Relaxed structures: RbGeF2Cl

In RbGeF2Cl, one Cl atom in 6 was replaced by O, Br or Te. All runs used one cell of 30 atoms, in which the atoms and the lattice relaxed.

O substituting for Cl in RbGeF2Cl (P21/m), 1 in 6, spin-polarized, relaxed in r2SCAN:
30
Lattice="-5.0464 5.9183 0.0178 -2.0833 -6.0867 7.3563 3.4252 6.1535 7.3718" pbc="T T T"
F -2.31 5.676 2.322
F -2.135 3.053 2.361
Rb 0.26 1.219 2.65
Rb -1.724 4.402 4.826
Rb -2.639 -1.741 4.975
F -5.113 0.022 5.192
F -5.275 2.618 5.182
F 0.755 2.811 5.153
F -3.975 6.122 5.187
O -1.856 7.715 5.549
Ge -0.125 7.69 5.96
Cl -2.581 1.413 6.169
Ge -3.528 7.496 6.335
Ge -4.958 1.345 6.462
Cl -1.342 4.845 8.146
Cl -1.057 10.275 8.167
Ge -4.156 -1.728 8.426
Ge 1.078 4.63 8.391
Ge -4.238 4.536 8.509
Cl -1.427 -1.627 9.433
Rb -1.461 1.661 9.555
F -3.675 3.293 9.718
F 0.975 3.295 9.668
F -3.958 5.916 9.703
F 1.133 5.86 9.764
Rb -1.448 7.559 9.999
F -1.727 0.292 12.172
F -1.718 2.957 12.228
Rb -4.242 4.618 12.247
Cl 0.234 1.543 14.146

Br substituting for Cl in RbGeF2Cl (P21/m), 1 in 6, relaxed in r2SCAN:
30
Lattice="-5.6241 6.1879 0.0415 -2.1255 -6.1892 7.044 3.501 6.1889 7.0016" pbc="T T T"
Cl -4.77 4.65 1.157
F -2.199 -0.237 2.211
F -2.21 3.312 2.197
Rb 0.1 1.541 2.276
Rb -2.304 -1.571 4.768
F -0.043 0.212 4.842
F -0.056 2.822 4.84
Rb -2.234 4.6 4.761
F 0.135 6.428 4.827
F -5.534 0.259 4.89
F -5.543 2.874 4.889
Cl -2.974 1.544 5.945
Br -2.93 7.748 5.884
Ge 0.141 1.518 6.105
Ge 0.319 7.734 6.094
Ge -5.359 1.571 6.157
Ge 1.112 4.649 7.94
Ge -4.519 -1.561 7.982
Ge -4.515 4.648 7.981
Cl -1.273 -1.544 8.177
Cl -1.27 4.627 8.181
F 1.33 3.335 9.193
F -4.305 5.97 9.228
F -4.316 -0.259 9.252
Rb -2.053 1.542 9.319
F -4.31 3.353 9.258
Rb -1.977 7.748 9.327
Rb -4.289 4.705 11.798
F -1.97 2.864 11.876
Cl 0.585 1.543 12.947

Te substituting for Cl in RbGeF2Cl (P21/m), 1 in 6, relaxed in r2SCAN:
30
Lattice="-5.1435 5.9539 -0.2012 -1.7753 -6.0594 7.5448 3.7304 6.1775 7.8284" pbc="T T T"
Cl -4.69 4.61 0.894
F -1.897 3.204 2.145
F -2.033 -0.108 2.368
Rb 0.594 1.616 2.474
Rb -2.236 4.411 4.765
Rb -2.289 -1.498 4.903
F 0.284 0.177 5.003
F -4.817 2.842 5.046
F 0.203 2.8 5.042
F -4.792 0.235 5.061
Ge -4.885 1.542 6.34
Ge 0.335 1.476 6.287
Ge 0.541 7.516 6.399
Cl -2.31 1.539 6.581
Te -2.204 7.443 6.852
Cl -1.127 -1.553 8.4
Ge -3.549 -1.526 8.416
Ge -3.333 4.447 8.827
Ge 1.77 4.713 8.939
F -3.628 -0.258 9.75
Cl -1.136 4.572 9.861
F -3.772 3.111 10.036
F -3.909 5.747 9.984
Rb -1.178 1.333 10.097
F 1.847 3.437 10.254
Rb -0.8 7.796 10.271
Rb -3.459 4.629 12.555
F -1.012 0.15 12.697
F -1.132 2.781 12.7
Cl 1.282 1.659 14.351
